Relaxed surfaces of VScGe2Se6 (F222)

Miller indices refer to the conventional cell with roughly a = 8.1 Å, b = 10.1 Å, c = 23.3 Å. A slab's termination, or an adsorbate's site, needn't be the most stable one. Unless it was free, the lattice is the bulk crystal's, which may come from another functional.

A (111) slab (16 Ge, 8 Sc, 48 Se and 8 V atoms), relaxed in r2SCAN+rVV10 with the first 28 atoms held:
80
Lattice="12.6905 0 0 4.0051 12.3293 0 0 0 27.2341" pbc="T T F"
Ge 0.602 0.519 11.293
Se 8.348 3.375 11.298
Ge 2.605 6.684 11.293
Se 10.35 9.54 11.298
V 3.805 2.886 11.923
Se 11.245 5.683 11.948
V 5.807 9.051 11.923
Se 13.248 11.847 11.948
Se 11.881 2.206 12.373
Se 13.884 8.37 12.373
Se 2.003 4.592 12.679
Se 4.005 10.757 12.679
Ge 6.789 1.917 12.777
Ge 8.792 8.082 12.777
Se 2.769 1.192 13.565
Se 4.771 7.357 13.565
Se 5.45 3.728 13.669
Se 7.453 9.893 13.669
Se 6.345 0.097 14.575
Ge 1.4 2.953 14.579
Se 8.348 6.261 14.575
Ge 3.403 9.117 14.579
Se 9.381 2.677 15.05
Se 11.384 8.842 15.05
Sc 4.501 1.945 15.466
Se 11.924 5.121 15.534
Sc 6.504 8.11 15.466
Se 13.927 11.286 15.534
Se 5.063 2.152 7.367
Se 7.066 8.317 7.367
Ge 3.553 3.606 8.413
Ge 5.556 9.771 8.413
Se 8.254 0.744 8.521
Se 10.256 6.908 8.521
Se 11.382 3.411 8.929
Se 13.385 9.576 8.929
Se 13.926 5.885 9.429
Se 15.929 12.05 9.429
Sc 6.429 2.515 9.496
Sc 8.431 8.68 9.496
Ge 9.998 5.035 10.014
Ge 12.001 11.199 10.014
Se 2.024 2.328 10.128
Se 4.027 8.492 10.128
Se 4.885 4.538 10.264
Se 6.887 10.702 10.264
Sc 10.149 1.492 10.371
Sc 12.152 7.656 10.371
V 12.932 4.03 10.891
V 14.935 10.194 10.891
Se 5.237 0.927 11.16
Se 7.24 7.092 11.16
Ge 7.883 4.252 16.164
Ge 9.886 10.417 16.164
Se 2.923 3.903 16.34
Se 4.925 10.068 16.34
Se 12.703 1.49 16.421
Se 14.705 7.654 16.421
Sc 8.152 0.771 16.542
Sc 10.154 6.935 16.542
V 10.919 3.281 17.051
V 12.922 9.446 17.051
Se 3.195 0.271 17.216
Se 5.197 6.435 17.216
Ge 13.122 5.875 17.434
Ge 15.125 12.039 17.434
Se 6.275 2.518 17.481
Se 8.278 8.682 17.481
V 2.013 2.3 17.889
V 4.016 8.464 17.889
Se 9.261 4.891 18.082
Se 11.264 11.056 18.082
Se 9.872 1.413 18.537
Se 11.874 7.578 18.537
Se 12.817 3.863 18.755
Se 14.819 10.028 18.755
Ge 4.726 1.099 18.945
Ge 6.729 7.264 18.945
Se 3.104 2.683 19.879
Se 5.107 8.847 19.879

A (111) slab (16 Ge, 8 Sc, 48 Se and 8 V atoms), relaxed in r2SCAN+rVV10 with the first 26 atoms held:
80
Lattice="12.6905 0 0 4.0051 12.3293 0 0 0 27.033" pbc="T T F"
V 10.888 3.278 11.68
V 12.891 9.443 11.68
Se 3.309 0.241 11.868
Se 5.312 6.406 11.868
Se 6.345 2.596 12.086
Ge 13.293 5.905 12.082
Se 8.348 8.761 12.086
Ge 15.295 12.069 12.082
V 1.802 2.107 12.711
Se 9.243 4.904 12.736
V 3.805 8.272 12.711
Se 11.245 11.068 12.736
Se 9.879 1.426 13.161
Se 11.881 7.591 13.161
Se 12.69 3.813 13.468
Se 14.693 9.978 13.468
Ge 4.787 1.138 13.565
Ge 6.789 7.302 13.565
Se 0.766 0.413 14.354
Se 2.769 6.577 14.354
Se 3.448 2.949 14.457
Se 5.45 9.114 14.457
Ge 12.088 2.174 15.368
Se 6.345 5.482 15.363
Ge 14.091 8.338 15.368
Se 8.348 11.647 15.363
Ge 7.38 2.253 7.958
Ge 9.383 8.417 7.958
Se 2.921 1.295 8.2
Se 4.924 7.459 8.2
Se 5.866 3.957 8.791
Se 7.869 10.121 8.791
Se 6.443 0.216 9.138
Se 8.446 6.381 9.138
Ge 1.513 2.833 9.245
Ge 3.516 8.998 9.245
Se 9.24 2.805 9.73
Se 11.243 8.97 9.73
Sc 4.563 1.978 10.087
Sc 6.566 8.143 10.087
Se 11.897 5.134 10.219
Se 13.9 11.299 10.219
Ge 7.632 4.376 10.761
Ge 9.635 10.541 10.761
Se 12.67 1.57 10.912
Se 14.673 7.734 10.912
Se 2.821 3.8 11.076
Se 4.823 9.964 11.076
Sc 8.139 0.742 11.21
Sc 10.142 6.907 11.21
Se 7.517 1.937 15.896
Se 9.519 8.101 15.896
Sc 2.535 1.138 16.307
Sc 4.538 7.303 16.307
Se 9.978 4.371 16.418
Se 11.98 10.536 16.418
Se 10.713 0.701 16.843
Se 12.716 6.865 16.843
Ge 6.073 3.481 17.006
Ge 8.076 9.645 17.006
Se 13.536 3.16 17.09
Se 15.538 9.324 17.09
Sc 6.211 0.065 17.375
Sc 8.214 6.229 17.375
V 9.094 2.458 17.894
V 11.097 8.623 17.894
Se 4.412 2.08 18.04
Se 6.414 8.245 18.04
V 12.379 1.496 18.343
V 14.382 7.66 18.343
Ge 11.281 5.042 18.362
Ge 13.283 11.207 18.362
Se 3.34 6.098 18.486
Se 5.343 12.262 18.486
Se 7.353 4.172 18.892
Se 9.355 10.337 18.892
Se 7.93 0.671 19.343
Se 9.933 6.836 19.343
Se 10.95 2.879 19.718
Se 12.952 9.044 19.718

A (102) slab (16 Ge, 8 Sc, 48 Se and 8 V atoms, net moment 0.2 μB), relaxed in r2SCAN+rVV10:
80
Lattice="10.0824 0 0 5.0412 14.2139 0 0 0 28.8562" pbc="T T F"
Se 4.898 2.701 7.535
Se 7.585 13.815 7.884
Ge 4.977 0.254 8.049
Se 7.71 8.737 8.455
Se 10.413 11.061 8.539
Sc 7.884 11.277 8.591
Se 9.96 6.227 8.987
Se 12.471 8.493 8.991
V 9.987 8.65 9.287
Se 4.926 5.625 9.543
Ge 2.349 6.141 9.742
V 5.028 3.021 9.802
Ge 7.608 5.537 9.774
Se 2.422 2.933 9.994
Se 7.578 3.132 10.074
Sc 2.555 0.328 10.495
Se 5.245 0.567 10.474
Se 9.918 0.382 10.788
Ge 10.148 11.498 11
Se 7.513 11.8 11.105
Se 12.768 11.642 11.232
Ge 5.058 12.35 11.54
Se 5.215 8.675 11.559
Sc 12.663 8.908 11.642
Se 9.879 9.029 11.585
V 4.97 6.157 12.096
Se 7.596 6.091 12.231
Se 2.373 6.304 12.151
Ge 2.468 3.072 12.421
Se 4.931 3.681 12.488
Ge 7.525 3.596 12.75
Se 10.084 3.309 13.03
Se 2.56 0.78 13.185
V 10.059 0.748 13.316
Se 7.518 0.703 13.508
Sc 12.638 12.277 13.887
Se 5.233 12.466 13.918
Ge 5.071 8.934 13.984
Se 9.962 12.28 14.208
Se 12.619 9.54 14.314
Se 7.578 9.345 14.543
Se 4.921 6.605 14.649
Se 10.274 6.42 14.939
Ge 10.112 9.951 14.872
Sc 7.597 6.609 14.97
Se 7.518 3.969 15.349
V 10.059 3.923 15.54
Se 2.56 3.892 15.671
Se 10.084 1.362 15.826
Ge 7.525 1.076 16.106
Se 4.931 0.99 16.368
Ge 2.468 1.599 16.435
Se 12.637 12.794 16.625
Se 7.414 12.581 16.705
V 10.011 12.728 16.76
Sc 7.622 9.978 17.215
Ge 10.099 6.536 17.316
Se 4.838 9.856 17.272
Se 10.256 10.21 17.297
Se 7.726 7.243 17.624
Se 12.554 7.086 17.751
Ge 5.107 7.388 17.856
Se 9.918 4.29 18.068
Se 5.245 4.104 18.383
Sc 2.555 4.343 18.362
Se 7.578 1.539 18.782
Se 2.422 1.739 18.862
V 5.028 1.651 19.055
Ge 7.39 12.745 19.115
Ge 12.649 13.348 19.082
Se 9.967 13.26 19.313
V 4.945 10.236 19.569
Se 7.43 10.392 19.865
Se 4.919 12.659 19.869
Sc 2.843 7.608 20.265
Se 5.372 7.825 20.317
Se 12.751 10.148 20.401
Ge 4.977 4.418 20.807
Se 2.543 5.071 20.972
Se 4.898 1.971 21.321

A (011) slab (16 Ge, 8 Sc, 48 Se and 8 V atoms), relaxed in r2SCAN+rVV10:
80
Lattice="8.1486 0 0 0 12.6905 0 0 0 33.0601" pbc="T T F"
Ge 6.12 9.109 7.451
Ge 0.197 2.574 7.563
Se 4.269 7.746 7.909
Se 6.454 1.026 7.978
Se 8.039 7.711 8.042
Se 1.859 1.006 8.36
Sc 6.046 6.223 8.964
V 0.003 12.644 9.244
Se 4.18 4.228 9.437
Se 7.91 4.256 9.447
Se 1.629 10.641 9.525
Se 6.538 10.656 9.564
Sc 5.967 2.529 10.298
V 0.033 8.82 10.388
Se 4.113 0.693 11.04
Se 1.874 7.198 10.963
Se 7.945 0.801 11.335
Se 6.325 7.312 11.3
Ge 0.047 5.687 11.688
Ge 5.847 11.815 11.753
Ge 4.06 4.794 11.861
Ge 2.047 11.186 11.898
Se 2.199 3.324 12.613
Se 3.991 9.888 12.575
Se 0.152 9.882 12.707
Se 5.901 3.409 12.79
V 4.032 1.767 13.421
Sc 2.069 8.149 13.498
Se 2.284 12.686 14.155
Se 5.859 0.101 14.264
Se 3.988 6.41 14.456
Se 0.159 6.479 14.459
V 4.106 11.126 14.913
Sc 2.054 4.516 15.06
Se 5.961 9.347 15.433
Se 0.104 2.771 15.682
Se 3.949 2.812 15.798
Se 2.226 9.504 15.803
Ge 4.091 8.091 16.171
Ge 2.012 1.415 16.284
Ge 6.086 0.583 16.774
Ge 0.017 6.597 16.887
Se 6.3 5.185 17.255
Se 8.023 11.877 17.26
Se 4.178 11.918 17.377
Se 1.887 5.342 17.625
Sc 6.128 10.173 17.999
V 0.032 3.563 18.145
Se 4.233 8.21 18.6
Se 8.062 8.279 18.601
Se 1.785 1.897 18.794
Se 6.358 2.003 18.903
V 8.107 0.232 19.637
Sc 6.144 6.54 19.56
Se 1.827 11.28 20.268
Se 4.227 4.808 20.352
Se 6.274 11.365 20.445
Se 8.066 4.802 20.483
Ge 6.121 3.503 21.16
Ge 8.134 9.895 21.197
Ge 1.773 2.874 21.305
Ge 4.121 9.002 21.371
Se 3.87 1.198 21.723
Se 2.251 7.377 21.759
Se 0.039 1.306 22.018
Se 5.949 7.491 22.095
V 4.108 5.869 22.67
Sc 1.893 12.16 22.76
Se 2.464 4.033 23.495
Se 5.704 4.048 23.533
Se 3.836 10.434 23.611
Se 0.107 10.461 23.622
V 4.078 2.045 23.815
Sc 1.973 8.467 24.095
Se 5.935 0.993 24.698
Se 3.966 6.978 25.016
Se 2.381 0.972 25.081
Se 0.196 6.943 25.151
Ge 4.273 12.115 25.495
Ge 2.047 5.58 25.608
